Relaxed structures: K3NaCu4Mo4N8

Hydrostatic pressure was applied to K3NaCu4Mo4N8. The atoms and the lattice relaxed at each pressure.

K3NaCu4Mo4N8 (I-4m2), at 1.5 GPa, relaxed in PBE (VASP):
{"group": "I-4m2", "cell": {"a": 7.271, "c": 12.208}, "sites": [["Cu", "2c", 0, 0.5, 0.25], ["Cu", "2d", 0, 0.5, 0.75], ["Cu", "4e", 0, 0, 0.2235], ["K", "2b", 0, 0, 0.5], ["K", "4f", 0, 0.5, 0.0018], ["Mo", "8h", 0.2493, 0.2507, 0.25], ["N", "8i", 0, 0.2454, 0.3215], ["N", "8i", 0, 0.2537, 0.8313], ["Na", "2a", 0, 0, 0]]}

K3NaCu4Mo4N8 (I-4m2), at 3 GPa, relaxed in PBE (VASP):
{"group": "I-4m2", "cell": {"a": 7.241, "c": 12.05}, "sites": [["Cu", "2c", 0, 0.5, 0.25], ["Cu", "2d", 0, 0.5, 0.75], ["Cu", "4e", 0, 0, 0.2256], ["K", "2b", 0, 0, 0.5], ["K", "4f", 0, 0.5, 0.002], ["Mo", "8h", 0.2497, 0.2503, 0.25], ["N", "8i", 0, 0.2454, 0.323], ["N", "8i", 0, 0.2531, 0.8329], ["Na", "2a", 0, 0, 0]]}

K3NaCu4Mo4N8 (I-4m2), at 4.5 GPa, relaxed in PBE (VASP):
{"group": "I-4m2", "cell": {"a": 7.211, "c": 11.921}, "sites": [["Cu", "2c", 0, 0.5, 0.25], ["Cu", "2d", 0, 0.5, 0.75], ["Cu", "4e", 0, 0, 0.2272], ["K", "2b", 0, 0, 0.5], ["K", "4f", 0, 0.5, 0.0022], ["Mo", "8h", 0.2499, 0.2501, 0.25], ["N", "8i", 0, 0.2454, 0.3245], ["N", "8i", 0, 0.2525, 0.8345], ["Na", "2a", 0, 0, 0]]}

K3NaCu4Mo4N8 (I-4m2), at 6 GPa, relaxed in PBE (VASP) (doubtful):
{"group": "I-4m2", "cell": {"a": 7.179, "c": 11.818}, "sites": [["Cu", "2c", 0, 0.5, 0.25], ["Cu", "2d", 0, 0.5, 0.75], ["Cu", "4e", 0, 0, 0.2284], ["K", "2b", 0, 0, 0.5], ["K", "4f", 0, 0.5, 0.0024], ["Mo", "8h", 0.2498, 0.2502, 0.75], ["N", "8i", 0, 0.2454, 0.3259], ["N", "8i", 0, 0.2519, 0.8362], ["Na", "2a", 0, 0, 0]]}
